Relaxed structures from a DFT study of these cases:
- Pt in place of one Ni atom 0.3 Å below the Ni/Si-terminated NiSi(111) surface; axes b < a < c
- Pt in place of one Ni atom 0.5 Å below the Ni/Si-terminated NiSi(111) surface; axes b < a < c
- Pt in place of one Ni atom 1.7 Å below the Ni/Si-terminated NiSi(111) surface; axes b < a < c
- Pt in place of one Ni atom 4.0 Å below the Ni/Si-terminated NiSi(111) surface; axes b < a < c

They can include metastable forms, forms that only their symmetry keeps from distorting, and reference structures, such as a clean host or a free molecule. Many lattices were held, and may come from another functional. Learned potentials proposed many of the starting structures, and made any amorphous part.

A slab (35 Ni, 1 Pt and 40 Si atoms), relaxed in rev-vdW-DF2 with the first 26 atoms held:
76
Lattice="10.154 0 0 -0.47 7.5943 0 0 0 24.3" pbc="T T F"
Si 8.977 0.833 5.5
Si 3.665 4.63 5.5
Ni 1.128 0.699 5.714
Ni 5.97 4.496 5.714
Si 5.958 2.223 5.849
Si 0.646 6.02 5.849
Si 3.379 1.497 5.925
Si 8.221 5.294 5.925
Ni 8.209 3.022 6.06
Ni 2.897 6.819 6.06
Si 0.36 2.887 6.274
Si 5.202 6.684 6.274
Ni 7.278 0.711 7.01
Ni 1.966 4.508 7.01
Ni 4.285 3.147 7.279
Ni 9.127 6.944 7.279
Si 1.049 0.97 8.015
Si 5.891 4.768 8.015
Ni 3.354 0.836 8.229
Ni 8.196 4.633 8.229
Si 5.605 1.635 8.44
Si 8.184 2.361 8.365
Si 0.293 5.432 8.44
Si 2.872 6.158 8.365
Ni 0.281 3.159 8.575
Ni 5.123 6.956 8.575
Si 2.585 3.022 8.773
Si 7.427 6.819 8.775
Ni 4.192 4.649 9.549
Ni 9.504 0.851 9.55
Ni 6.496 3.294 9.805
Ni 1.183 7.092 9.805
Si 3.241 1.139 10.522
Si 8.087 4.934 10.523
Ni 5.565 1.005 10.749
Ni 0.255 4.8 10.755
Si 7.819 1.775 10.945
Si 0.22 2.526 10.889
Si 2.505 5.573 10.946
Si 5.063 6.326 10.884
Ni 2.469 3.3 11.09
Ni 7.314 7.096 11.095
Si 4.786 3.177 11.313
Si 9.632 6.973 11.319
Ni 1.535 1.021 12.047
Ni 6.376 4.816 12.041
Ni 8.695 3.462 12.276
Ni 3.382 7.26 12.267
Si 5.447 1.282 13.073
Si 0.134 5.074 13.084
Ni 7.75 1.13 13.236
Ni 2.435 4.938 13.228
Si 2.402 2.674 13.42
Si 7.265 6.455 13.422
Si 9.983 1.956 13.501
Si 4.672 5.75 13.477
Ni 4.655 3.466 13.597
Ni 9.518 7.269 13.603
Si 6.979 3.302 13.74
Si 1.684 7.117 13.783
Ni 3.738 1.178 14.542
Ni 8.607 4.974 14.589
Ni 5.581 7.407 14.847
Ni 0.752 3.61 14.87
Si 7.666 1.279 15.649
Si 2.242 5.205 15.634
Ni 9.985 1.35 15.742
Ni 4.592 5.202 15.713
Si 2.075 2.088 16.042
Si 4.354 2.975 16.005
Si 9.384 6.699 15.97
Ni 1.413 7.406 15.982
Pt 6.692 3.566 16.066
Si 6.924 5.978 16.051
Si 3.674 7.203 16.24
Si 9.088 3.355 16.322

A slab (35 Ni, 1 Pt and 40 Si atoms), relaxed in rev-vdW-DF2 with the first 26 atoms held:
76
Lattice="10.154 0 0 -0.47 7.5943 0 0 0 24.3" pbc="T T F"
Si 8.977 0.833 5.5
Si 3.665 4.63 5.5
Ni 1.128 0.699 5.714
Ni 5.97 4.496 5.714
Si 5.958 2.223 5.849
Si 0.646 6.02 5.849
Si 3.379 1.497 5.925
Si 8.221 5.294 5.925
Ni 8.209 3.022 6.06
Ni 2.897 6.819 6.06
Si 0.36 2.887 6.274
Si 5.202 6.684 6.274
Ni 7.278 0.711 7.01
Ni 1.966 4.508 7.01
Ni 4.285 3.147 7.279
Ni 9.127 6.944 7.279
Si 1.049 0.97 8.015
Si 5.891 4.768 8.015
Ni 3.354 0.836 8.229
Ni 8.196 4.633 8.229
Si 5.605 1.635 8.44
Si 8.184 2.361 8.365
Si 0.293 5.432 8.44
Si 2.872 6.158 8.365
Ni 0.281 3.159 8.575
Ni 5.123 6.956 8.575
Si 2.584 3.021 8.776
Si 7.426 6.817 8.77
Ni 9.502 0.85 9.548
Ni 4.189 4.649 9.549
Ni 6.493 3.295 9.801
Ni 1.181 7.09 9.807
Si 3.237 1.139 10.526
Si 8.083 4.933 10.525
Ni 5.562 1.005 10.749
Ni 0.249 4.799 10.751
Si 7.816 1.779 10.943
Si 0.221 2.524 10.883
Si 2.501 5.571 10.947
Si 5.058 6.324 10.887
Ni 2.467 3.299 11.098
Ni 7.305 7.099 11.083
Si 4.787 3.179 11.315
Si 9.626 6.976 11.318
Ni 6.377 4.818 12.041
Ni 1.532 1.017 12.054
Ni 8.695 3.454 12.278
Ni 3.374 7.257 12.271
Si 5.431 1.286 13.07
Si 0.137 5.075 13.069
Ni 7.729 1.147 13.223
Ni 2.441 4.94 13.235
Si 2.385 2.678 13.431
Si 7.246 6.483 13.411
Si 9.978 1.947 13.503
Si 4.675 5.752 13.477
Ni 4.66 3.472 13.598
Ni 9.51 7.253 13.6
Si 6.983 3.325 13.781
Si 1.679 7.108 13.79
Ni 8.57 4.965 14.524
Ni 3.73 1.18 14.551
Ni 0.739 3.647 14.863
Ni 5.571 7.411 14.852
Si 7.436 1.449 15.644
Si 2.268 5.185 15.642
Ni 4.626 5.179 15.708
Pt 9.885 1.358 15.879
Si 2.117 2.127 16.048
Si 4.481 2.949 15.965
Ni 6.672 3.635 15.97
Si 6.913 5.914 16.016
Si 9.406 6.569 16.013
Ni 1.44 7.39 15.995
Si 3.691 7.181 16.242
Si 8.931 3.526 16.368

A slab (35 Ni, 1 Pt and 40 Si atoms), relaxed in rev-vdW-DF2 with the first 26 atoms held:
76
Lattice="10.154 0 0 -0.47 7.5943 0 0 0 24.3" pbc="T T F"
Si 8.977 0.833 5.5
Si 3.665 4.63 5.5
Ni 1.128 0.699 5.714
Ni 5.97 4.496 5.714
Si 5.958 2.223 5.849
Si 0.646 6.02 5.849
Si 3.379 1.497 5.925
Si 8.221 5.294 5.925
Ni 8.209 3.022 6.06
Ni 2.897 6.819 6.06
Si 0.36 2.887 6.274
Si 5.202 6.684 6.274
Ni 7.278 0.711 7.01
Ni 1.966 4.508 7.01
Ni 4.285 3.147 7.279
Ni 9.127 6.944 7.279
Si 1.049 0.97 8.015
Si 5.891 4.768 8.015
Ni 3.354 0.836 8.229
Ni 8.196 4.633 8.229
Si 5.605 1.635 8.44
Si 8.184 2.361 8.365
Si 0.293 5.432 8.44
Si 2.872 6.158 8.365
Ni 0.281 3.159 8.575
Ni 5.123 6.956 8.575
Si 2.585 3.019 8.772
Si 7.426 6.817 8.775
Ni 9.501 0.85 9.549
Ni 4.192 4.649 9.551
Ni 6.494 3.294 9.807
Ni 1.178 7.09 9.801
Si 3.239 1.137 10.526
Si 8.084 4.931 10.525
Ni 5.56 1.002 10.741
Ni 0.253 4.799 10.752
Si 0.218 2.525 10.881
Si 2.505 5.58 10.938
Si 5.064 6.321 10.892
Si 7.815 1.774 10.953
Ni 2.471 3.304 11.088
Ni 7.313 7.097 11.094
Si 4.79 3.182 11.328
Si 9.627 6.971 11.315
Ni 1.527 1.014 12.036
Ni 6.382 4.815 12.047
Ni 8.698 3.457 12.275
Ni 3.382 7.25 12.274
Si 5.521 1.281 13.04
Si 0.123 5.076 13.072
Ni 2.434 4.944 13.218
Ni 7.788 1.144 13.256
Si 2.352 2.71 13.399
Si 7.256 6.468 13.427
Si 10.005 1.954 13.493
Si 4.681 5.75 13.502
Ni 4.697 3.491 13.618
Ni 9.512 7.267 13.601
Si 7.008 3.327 13.802
Si 1.651 7.076 13.785
Pt 3.761 1.195 14.632
Ni 8.589 4.966 14.563
Ni 0.723 3.624 14.878
Ni 5.611 7.383 14.877
Si 2.273 5.178 15.612
Si 7.54 1.384 15.667
Ni 9.924 1.367 15.722
Ni 4.647 5.179 15.745
Ni 6.704 3.617 15.998
Si 6.935 5.901 16.024
Si 9.329 6.728 15.962
Ni 1.371 7.396 16.004
Si 4.484 3 16.119
Si 1.981 2.159 16.166
Si 8.962 3.362 16.248
Si 3.668 7.105 16.425

A slab (35 Ni, 1 Pt and 40 Si atoms), relaxed in rev-vdW-DF2 with the first 26 atoms held:
76
Lattice="10.154 0 0 -0.47 7.5943 0 0 0 24.3" pbc="T T F"
Si 8.977 0.833 5.5
Si 3.665 4.63 5.5
Ni 1.128 0.699 5.714
Ni 5.97 4.496 5.714
Si 5.958 2.223 5.849
Si 0.646 6.02 5.849
Si 3.379 1.497 5.925
Si 8.221 5.294 5.925
Ni 8.209 3.022 6.06
Ni 2.897 6.819 6.06
Si 0.36 2.887 6.274
Si 5.202 6.684 6.274
Ni 7.278 0.711 7.01
Ni 1.966 4.508 7.01
Ni 4.285 3.147 7.279
Ni 9.127 6.944 7.279
Si 1.049 0.97 8.015
Si 5.891 4.768 8.015
Ni 3.354 0.836 8.229
Ni 8.196 4.633 8.229
Si 5.605 1.635 8.44
Si 8.184 2.361 8.365
Si 0.293 5.432 8.44
Si 2.872 6.158 8.365
Ni 0.281 3.159 8.575
Ni 5.123 6.956 8.575
Si 2.59 3.025 8.783
Si 7.423 6.823 8.769
Ni 9.507 0.841 9.545
Ni 4.193 4.652 9.554
Ni 6.489 3.299 9.797
Ni 1.186 7.09 9.813
Si 3.254 1.133 10.527
Si 8.074 4.984 10.497
Ni 5.566 0.998 10.762
Si 0.311 2.49 10.837
Ni 0.28 4.81 10.757
Si 7.79 1.722 10.896
Si 5.062 6.321 10.896
Si 2.513 5.578 10.964
Ni 2.5 3.302 11.115
Ni 7.314 7.087 11.113
Si 4.806 3.175 11.325
Si 9.641 6.985 11.341
Ni 1.568 1.01 12.067
Ni 6.363 4.831 12.063
Pt 8.698 3.436 12.317
Ni 3.397 7.263 12.289
Si 5.461 1.275 13.096
Si 0.192 5.127 13.139
Ni 7.755 1.117 13.294
Ni 2.469 4.939 13.256
Si 2.418 2.674 13.449
Si 4.693 5.763 13.514
Si 7.275 6.462 13.456
Si -0.073 1.906 13.582
Ni 4.657 3.474 13.607
Ni 9.541 7.258 13.639
Si 1.724 7.124 13.823
Si 6.925 3.317 13.902
Ni 3.768 1.183 14.59
Ni 8.618 4.99 14.634
Ni 0.773 3.619 14.938
Ni 5.605 7.414 14.904
Si 7.588 1.385 15.696
Si 2.294 5.188 15.672
Ni 9.97 1.37 15.802
Ni 4.663 5.171 15.75
Si 4.527 2.936 15.99
Si 9.381 6.726 16.005
Ni 1.434 7.415 16.016
Si 2.113 2.107 16.068
Ni 6.743 3.616 16.085
Si 6.936 5.908 16.067
Si 9.013 3.374 16.31
Si 3.701 7.177 16.285
